Relaxed structures from a DFT study of an interstitial O2 molecule in amorphous InGaZnO4

They can include metastable forms and reference structures, such as a clean host or a free molecule. Learned potentials proposed many of the starting structures, and made any amorphous part.

A periodic cell (Ga24In24O98Zn24, charge -2), relaxed in HSE06:
170
Lattice="12.9318 0 0 0 12.9318 0 0 0 12.9318" pbc="T T T"
O 11.086 1.667 0.124
In 7.772 3.46 0.14
In 6.601 7.203 0.228
Zn 2.442 9.742 0.201
O 0.203 6.251 0.321
O 7.964 1.364 0.43
Zn 11.188 6.064 0.396
O 1.605 11.671 0.428
O 7.837 5.55 0.635
O 2.466 1.415 0.65
Ga 3.339 5.462 0.75
O 0.635 9.145 0.65
O 5.183 1.097 0.847
Ga 1.542 3.014 0.951
Ga 12.91 10.886 1.02
In 5.432 10.148 1.093
O 4.972 5.974 1.294
O 3.72 8.995 1.39
In 11.073 3.296 1.527
Ga 0.491 7.575 1.563
Ga 8.584 11.563 1.571
Zn 10.403 8.624 1.71
O 6.797 8.666 1.848
O 6.752 11.764 1.827
Zn 2.543 12.731 1.788
O 2.222 4.483 1.932
O 0.062 2.601 1.985
O 8.966 3.374 1.961
O 10.874 5.371 2.24
O 9.513 10.186 2.362
O 4.012 11.632 2.439
In 8.757 5.477 2.486
O 1.916 6.947 2.518
O 9.557 12.847 2.49
In 5.382 0.272 2.837
O 12.153 8.155 2.803
O 12.534 11.123 2.768
In 8.53 1.58 2.877
O 9.362 7.463 3.05
Ga 3.288 8.134 2.955
Zn 5.352 5.631 3.108
O 6.56 1.925 3.225
O 3.517 1.398 3.315
O 2.236 0.723 3.462
Ga 1.509 5.244 3.486
In 7.976 8.981 3.51
Zn 10.775 11.627 3.472
Ga 12.915 2.352 3.834
O 11.095 2.798 3.795
O 7.153 5.168 3.781
O 2.362 9.506 3.782
Zn 0.384 9.64 3.802
O 4.57 7.236 3.913
In 11.139 6.652 3.987
Ga 3.654 10.838 4.081
Zn 3.185 2.998 4.313
O 1.361 3.451 4.284
O 4.627 4.2 4.346
O 5.188 9.85 4.328
O 12.814 5.57 4.436
In 6.483 3.274 4.779
O 0.02 0.871 4.905
O 8.19 10.415 4.924
O 5.43 12.567 4.891
O 8.586 2.291 5.042
O 9.508 5.244 4.954
O 2.347 5.794 5.034
Ga 10.066 3.423 5.157
O 7.225 7.678 5.223
Ga 1.722 0.324 5.35
Ga 5.393 8.289 5.289
O 10.598 11.957 5.328
O 2.8 11.73 5.442
Zn 6.462 11.057 5.539
Ga 7.724 5.882 5.553
Zn 4.111 5.694 5.719
O 0.192 9.657 5.697
O 2.942 1.611 5.982
Ga 0.868 5.459 6.05
O 11.182 7.322 5.984
O 6.485 4.749 6.334
Ga 9.327 11.112 6.366
Zn 11.895 12.854 6.416
In 4.7 0.546 6.575
Zn 7.992 1.206 6.614
O 6.188 2.076 6.552
O 4.584 7.337 6.635
Zn 1.575 10.679 6.595
Ga 12.606 8.261 6.705
O 7.778 12.189 6.849
O 10.593 3.673 6.872
O 5.977 9.563 6.869
O 0.687 3.92 7.032
O 0.888 12.545 7.035
In 10.401 5.781 7.146
O 0.766 6.832 7.249
O 3.611 4.591 7.346
O 8.442 6.362 7.32
In 7.718 8.461 7.332
O 9.441 9.495 7.291
In 2.404 2.881 7.521
In 5.46 3.682 7.854
In 4.272 8.835 8.039
O 2.486 9.875 8.027
O 10.412 11.774 7.983
O 11.756 1.161 8.151
In 12.116 3.311 8.345
O 5.134 12.469 8.333
O 4.191 2 8.367
O 12.385 8.808 8.436
O 8.491 1.159 8.613
Zn 10.765 9.934 8.723
O 11.56 5.373 8.764
Ga 10.207 0.407 8.92
Zn 3.003 5.734 8.87
In 7.122 12.225 8.876
In 0.682 0.193 9.025
Zn 12.881 6.702 9.096
O 1.291 2.29 9.176
O 7.121 7.799 9.203
Zn 7.736 5.966 9.268
O 3.184 7.511 9.342
O 6.705 4.171 9.451
In 1.242 9.465 9.619
Ga 4.441 0.733 9.73
O 5.066 9.527 9.818
O 0.155 11.254 9.803
Zn 7.534 2.281 9.995
O 3.954 4.369 9.952
O 7.624 10.684 10.07
O 2.987 12.435 10.126
O 1.311 5.353 10.184
O 11.338 3.038 10.268
O 9.317 5.854 10.41
O 6.295 0.732 10.466
Ga 6.74 9.064 10.561
O 10.402 9.35 10.55
O 10.269 0.013 10.694
In 2.238 3.474 10.779
O 0.273 7.87 10.787
Zn 4.097 10.889 10.782
Ga 10.087 4.271 10.931
Ga 5.479 4.618 10.91
O 0.196 0.651 11.147
O 3.606 1.737 11.175
O 8.694 3.09 11.243
Zn 9.534 7.594 11.206
In 4.065 7.841 11.177
O 2.656 9.579 11.246
Zn 11.867 11.947 11.156
O 5.686 6.346 11.344
Zn 9.043 10.417 11.426
Ga 12.175 2.198 11.696
Ga 1.115 6.466 11.663
Zn 11.894 9 11.844
In 2.115 0.234 11.882
O 8.013 8.535 11.861
O 0.709 3.205 12.211
O 5.875 3.36 12.184
O 5.539 8.812 12.264
Zn 9.54 0.736 12.372
O 2.771 6.697 12.42
O 5.018 11.511 12.39
O 10.777 4.392 12.617
In 6.532 12.914 12.597
O 3.252 3.849 12.725
O 11.646 10.832 12.674
O 8.547 11.788 12.677
Ga 4.356 2.345 12.799
O 10.683 7.843 12.923
